Relaxed structures from a DFT study of the gas-phase ligand exchange Rh(hfac)(CO)2 + AlH3 → RhH(CO)2 + AlH2(hfac); hfac: hexafluoroacetylacetonate

They can include metastable forms and fragments. Learned potentials proposed many of the starting structures.

A free molecule (7 C, 6 F, 1 H, 4 O and 1 Rh atoms, singlet), relaxed in ωB97X-D3(BJ):
19
pbc="F F F"
Rh -0.103 1.557 -1.334
C 0.396 1.79 -3.115
O 0.711 1.909 -4.201
C -0.735 3.31 -1.254
O -1.127 4.373 -1.181
O 0.581 -0.372 -1.394
C 0.556 -1.19 -0.438
C 0.07 -1.002 0.861
H 0.128 -1.825 1.568
C -0.489 0.211 1.278
O -0.643 1.273 0.62
C -1.007 0.334 2.73
F -2.314 0.632 2.726
F -0.353 1.316 3.368
F -0.842 -0.798 3.432
C 1.154 -2.564 -0.82
F 0.444 -3.11 -1.818
F 1.155 -3.428 0.208
F 2.419 -2.415 -1.236

The products' complex (1 Al, 7 C, 6 F, 4 H, 4 O and 1 Rh atoms, singlet), relaxed in ωB97X-D3(BJ):
23
pbc="F F F"
Rh -0.888 1.604 -2.028
C 0.739 1.172 -2.974
O 1.701 0.829 -3.471
C -0.243 3.107 -1.003
O 0.128 3.93 -0.312
O -0.501 -1.476 -0.793
C 0.503 -1.535 -0.031
C 0.702 -0.798 1.141
H 1.608 -0.93 1.726
C -0.312 0.056 1.587
O -1.405 0.291 1.003
C -0.145 0.82 2.919
F -1.163 0.543 3.741
F -0.139 2.139 2.677
F 0.999 0.504 3.541
C 1.578 -2.538 -0.503
F 1.044 -3.756 -0.643
F 2.601 -2.622 0.36
F 2.063 -2.144 -1.689
Al -1.855 -0.172 -0.762
H -2.264 1.683 -1.135
H -3.237 -0.919 -0.721
H -1.517 0.212 -2.63

An intermediate (1 Al, 7 C, 6 F, 4 H, 4 O and 1 Rh atoms, singlet), relaxed in ωB97X-D3(BJ):
23
pbc="F F F"
Rh -0.23 1.962 -1.151
C 0.5 2.785 -2.634
O 0.94 3.28 -3.559
C 1.13 2.678 0.085
O 1.961 3.035 0.765
O 0.835 -0.844 -0.977
C 0.77 -1.292 0.209
C -0.132 -0.989 1.215
H -0.085 -1.585 2.124
C -1.102 0.043 1.176
O -1.248 0.97 0.362
C -2.109 0.124 2.356
F -3.351 0.293 1.894
F -1.795 1.179 3.129
F -2.093 -0.973 3.127
C 1.883 -2.325 0.501
F 1.817 -3.333 -0.378
F 1.801 -2.842 1.736
F 3.082 -1.735 0.378
Al -0.285 -0.31 -2.333
H 0.567 -0.196 -3.659
H -1.575 -1.22 -2.164
H -1.282 1.296 -2.203

An intermediate (1 Al, 7 C, 6 F, 4 H, 4 O and 1 Rh atoms, singlet), relaxed in ωB97X-D3(BJ):
23
pbc="F F F"
Rh -0.116 1.293 -1.906
C -1.915 0.535 -2.18
O -2.97 0.135 -2.271
C -0.629 3.004 -2.373
O -0.929 4.065 -2.651
O 0.708 -0.544 -1.384
C 0.659 -1.39 -0.48
C 0.086 -1.311 0.818
H -0.015 -2.25 1.361
C -0.363 -0.165 1.443
O -0.25 1.05 1.081
C -1.118 -0.301 2.785
F -2.364 0.179 2.647
F -0.497 0.406 3.738
F -1.208 -1.573 3.203
C 1.276 -2.772 -0.842
F 1.737 -2.793 -2.089
F 0.343 -3.736 -0.718
F 2.284 -3.062 -0.005
Al 0.987 2.127 0.261
H 2.393 1.509 0.664
H 0.564 3.633 0.485
H 1.337 1.959 -1.589
